Relaxed crystal structures

CaMg3O4 (Cmmm), relaxed in r2SCAN0:
{"group": "Cmmm", "cell": {"a": 6.159, "b": 8.695, "c": 3.07}, "sites": [["Ca", "2a", 0, 0, 0], ["Mg", "2b", 0.5, 0, 0], ["Mg", "4f", 0.25, 0.25, 0.5], ["O", "4h", 0.2682, 0, 0.5], ["O", "4i", 0, 0.2588, 0]]}

Ca7Mg24AlO32 (Fmmm), relaxed in r2SCAN0:
{"group": "Fmmm", "cell": {"a": 12.273, "b": 12.276, "c": 17.382}, "sites": [["Ca", "4a", 0, 0, 0], ["Ca", "8d", 0.25, 0, 0.25], ["Ca", "8f", 0.25, 0.25, 0.25], ["Ca", "8h", 0, 0.2502, 0], ["Mg", "8c", 0, 0.25, 0.25], ["Mg", "8e", 0.25, 0.25, 0], ["Mg", "8g", 0.2535, 0, 0], ["Mg", "8i", 0, 0, 0.2476], ["Mg", "32p", 0.1228, 0.1231, 0.3763], ["Mg", "32p", 0.1256, 0.1251, 0.1248], ["Al", "4b", 0, 0, 0.5], ["O", "8i", 0, 0, 0.1289], ["O", "8i", 0, 0, 0.3861], ["O", "16j", 0.25, 0.25, 0.1185], ["O", "16m", 0, 0.2495, 0.1292], ["O", "16n", 0.2494, 0, 0.3799], ["O", "16o", 0.1175, 0.3896, 0], ["O", "16o", 0.1372, 0.1262, 0], ["O", "32p", 0.1149, 0.124, 0.2517]]}

Ca7Mg24SnO32 (Fmmm), relaxed in r2SCAN0:
{"group": "Fmmm", "cell": {"a": 12.306, "b": 12.374, "c": 17.456}, "sites": [["Ca", "4a", 0, 0, 0], ["Ca", "8c", 0, 0.25, 0.25], ["Ca", "8f", 0.25, 0.25, 0.25], ["Ca", "8g", 0.2511, 0, 0], ["Mg", "8d", 0.25, 0, 0.25], ["Mg", "8e", 0.25, 0.25, 0], ["Mg", "8h", 0, 0.2482, 0], ["Mg", "8i", 0, 0, 0.2479], ["Mg", "32p", 0.1254, 0.1252, 0.1248], ["Mg", "32p", 0.1254, 0.1255, 0.3739], ["Sn", "4b", 0, 0, 0.5], ["O", "8i", 0, 0, 0.129], ["O", "8i", 0, 0, 0.3657], ["O", "16j", 0.25, 0.25, 0.1212], ["O", "16m", 0, 0.2496, 0.3793], ["O", "16n", 0.2488, 0, 0.3707], ["O", "16o", 0.1252, 0.1329, 0], ["O", "16o", 0.128, 0.3604, 0], ["O", "32p", 0.1253, 0.1161, 0.249]]}

Ca7Mg24ZnO32 (Fmmm), relaxed in r2SCAN0:
{"group": "Fmmm", "cell": {"a": 12.225, "b": 12.267, "c": 17.32}, "sites": [["Ca", "4a", 0, 0, 0], ["Ca", "8c", 0, 0.25, 0.25], ["Ca", "8f", 0.25, 0.25, 0.25], ["Ca", "8g", 0.2525, 0, 0], ["Mg", "8d", 0.25, 0, 0.25], ["Mg", "8e", 0.25, 0.25, 0], ["Mg", "8h", 0, 0.2523, 0], ["Mg", "8i", 0, 0, 0.25], ["Mg", "32p", 0.123, 0.1234, 0.3768], ["Mg", "32p", 0.1253, 0.1251, 0.1248], ["Zn", "4b", 0, 0, 0.5], ["O", "8i", 0, 0, 0.1294], ["O", "8i", 0, 0, 0.3762], ["O", "16j", 0.25, 0.25, 0.1196], ["O", "16m", 0, 0.2499, 0.1204], ["O", "16n", 0.2497, 0, 0.1293], ["O", "16o", 0.1194, 0.3709, 0], ["O", "16o", 0.1258, 0.1351, 0], ["O", "32p", 0.1246, 0.1154, 0.2508]]}

Ca7Mg24BeO32 (Cm), relaxed in r2SCAN0:
{"group": "Cm", "cell": {"a": 12.292, "b": 12.206, "c": 10.592, "beta": 125.17}, "sites": [["Ca", "2a", 0, 0, 0], ["Ca", "2a", 0.0013, 0, 0.502], ["Ca", "2a", 0.4982, 0, 0.498], ["Ca", "4b", 0.0008, 0.251, 0.5017], ["Ca", "4b", 0.4974, 0.2437, 0.9997], ["Mg", "2a", 0.2483, 0, 0.4992], ["Mg", "2a", 0.254, 0, 0.9994], ["Mg", "2a", 0.7521, 0, 0.5054], ["Mg", "2a", 0.753, 0, 0.0002], ["Mg", "4b", 0.0001, 0.127, 0.7524], ["Mg", "4b", 0.2479, 0.1254, 0.2488], ["Mg", "4b", 0.2481, 0.2495, 0.4994], ["Mg", "4b", 0.2486, 0.3742, 0.7516], ["Mg", "4b", 0.2501, 0.2478, 0.9997], ["Mg", "4b", 0.2527, 0.3726, 0.2548], ["Mg", "4b", 0.2586, 0.119, 0.7596], ["Mg", "4b", 0.4944, 0.1226, 0.2382], ["Mg", "4b", 0.4946, 0.1195, 0.7508], ["Mg", "4b", 0.4996, 0.3747, 0.2507], ["Be", "2a", 0.5779, 0, 0.0496], ["O", "2a", 0.1282, 0, 0.258], ["O", "2a", 0.1283, 0, 0.76], ["O", "2a", 0.3698, 0, 0.2392], ["O", "2a", 0.3696, 0, 0.7402], ["O", "2a", 0.6183, 0, 0.2248], ["O", "2a", 0.6285, 0, 0.7592], ["O", "2a", 0.8693, 0, 0.7418], ["O", "2a", 0.8718, 0, 0.2422], ["O", "4b", 0.1241, 0.3928, 0.0068], ["O", "4b", 0.1248, 0.2546, 0.7618], ["O", "4b", 0.1277, 0.2506, 0.2581], ["O", "4b", 0.1317, 0.128, 0.0002], ["O", "4b", 0.1323, 0.3768, 0.4948], ["O", "4b", 0.1329, 0.1255, 0.4995], ["O", "4b", 0.362, 0.1259, 0.9989], ["O", "4b", 0.3635, 0.125, 0.4976], ["O", "4b", 0.3632, 0.3743, 0.9999], ["O", "4b", 0.3631, 0.3758, 0.4977], ["O", "4b", 0.3665, 0.2518, 0.2395], ["O", "4b", 0.3681, 0.2497, 0.7411]]}

Ca7Mg24CrO32 (C2/m), relaxed in r2SCAN0:
{"group": "C2/m", "cell": {"a": 12.243, "b": 17.297, "c": 8.649, "beta": 134.66}, "sites": [["Ca", "2a", 0, 0, 0], ["Ca", "4f", 0.25, 0.25, 0.5], ["Ca", "4h", 0, 0.2506, 0.5], ["Ca", "4i", 0.2521, 0, 0.9986], ["Mg", "2c", 0, 0, 0.5], ["Mg", "2d", 0, 0.5, 0.5], ["Mg", "4e", 0.25, 0.25, 0], ["Mg", "4g", 0, 0.2504, 0], ["Mg", "4i", 0.2496, 0, 0.5023], ["Mg", "8j", 0.0005, 0.1248, 0.7505], ["Mg", "8j", 0.0006, 0.3766, 0.2474], ["Mg", "8j", 0.2498, 0.1226, 0.7491], ["Mg", "8j", 0.2498, 0.1247, 0.2496], ["Cr", "2b", 0, 0.5, 0], ["O", "4g", 0, 0.1297, 0], ["O", "4g", 0, 0.3784, 0], ["O", "4h", 0, 0.121, 0.5], ["O", "4h", 0, 0.3809, 0.5], ["O", "4i", 0.0079, 0, 0.2665], ["O", "4i", 0.2365, 0, 0.7262], ["O", "4i", 0.2612, 0, 0.2702], ["O", "4i", 0.4893, 0, 0.7439], ["O", "8j", 0.0088, 0.2515, 0.7694], ["O", "8j", 0.2401, 0.251, 0.2308], ["O", "8j", 0.2495, 0.1204, 0.499], ["O", "8j", 0.2496, 0.1294, 0.0002]]}

Ca7Mg24InO32 (Fmmm), relaxed in r2SCAN0:
{"group": "Fmmm", "cell": {"a": 12.289, "b": 12.347, "c": 17.425}, "sites": [["Ca", "4a", 0, 0, 0], ["Ca", "8c", 0, 0.25, 0.25], ["Ca", "8f", 0.25, 0.25, 0.25], ["Ca", "8g", 0.2512, 0, 0], ["Mg", "8d", 0.25, 0, 0.25], ["Mg", "8e", 0.25, 0.25, 0], ["Mg", "8h", 0, 0.2491, 0], ["Mg", "8i", 0, 0, 0.2485], ["Mg", "32p", 0.1252, 0.1251, 0.1248], ["Mg", "32p", 0.1249, 0.1251, 0.3745], ["In", "4b", 0, 0, 0.5], ["O", "8i", 0, 0, 0.1292], ["O", "8i", 0, 0, 0.3684], ["O", "16j", 0.25, 0.25, 0.1208], ["O", "16m", 0, 0.25, 0.1206], ["O", "16n", 0.2496, 0, 0.3707], ["O", "16o", 0.1253, 0.1335, 0], ["O", "16o", 0.126, 0.363, 0], ["O", "32p", 0.1251, 0.116, 0.2495]]}

Ca7PbMg24O32 (Fmmm), relaxed in r2SCAN0:
{"group": "Fmmm", "cell": {"a": 12.328, "b": 12.39, "c": 17.476}, "sites": [["Ca", "4a", 0, 0, 0], ["Ca", "8c", 0, 0.25, 0.25], ["Ca", "8f", 0.25, 0.25, 0.25], ["Ca", "8g", 0.2506, 0, 0], ["Pb", "4b", 0, 0, 0.5], ["Mg", "8d", 0.25, 0, 0.25], ["Mg", "8e", 0.25, 0.25, 0], ["Mg", "8h", 0, 0.2478, 0], ["Mg", "8i", 0, 0, 0.2474], ["Mg", "32p", 0.1254, 0.1253, 0.1247], ["Mg", "32p", 0.1258, 0.1258, 0.3733], ["O", "8i", 0, 0, 0.129], ["O", "8i", 0, 0, 0.3637], ["O", "16j", 0.25, 0.25, 0.1215], ["O", "16m", 0, 0.2491, 0.3794], ["O", "16n", 0.2484, 0, 0.3707], ["O", "16o", 0.1248, 0.1326, 0], ["O", "16o", 0.1301, 0.3589, 0], ["O", "32p", 0.1254, 0.1163, 0.2486]]}

Ca7Mg24NiO32 (Fmmm), relaxed in r2SCAN0:
{"group": "Fmmm", "cell": {"a": 12.215, "b": 12.259, "c": 17.311}, "sites": [["Ca", "4a", 0, 0, 0], ["Ca", "8c", 0, 0.25, 0.25], ["Ca", "8f", 0.25, 0.25, 0.25], ["Ca", "8g", 0.253, 0, 0], ["Mg", "8d", 0.25, 0, 0.25], ["Mg", "8e", 0.25, 0.25, 0], ["Mg", "8h", 0, 0.2526, 0], ["Mg", "8i", 0, 0, 0.2499], ["Mg", "32p", 0.1227, 0.1232, 0.3771], ["Mg", "32p", 0.1253, 0.1251, 0.1248], ["Ni", "4b", 0, 0, 0.5], ["O", "8i", 0, 0, 0.1294], ["O", "8i", 0, 0, 0.3772], ["O", "16j", 0.25, 0.25, 0.1195], ["O", "16m", 0, 0.2498, 0.1204], ["O", "16n", 0.2497, 0, 0.1293], ["O", "16o", 0.1183, 0.3718, 0], ["O", "16o", 0.126, 0.1352, 0], ["O", "32p", 0.1245, 0.1153, 0.2509]]}
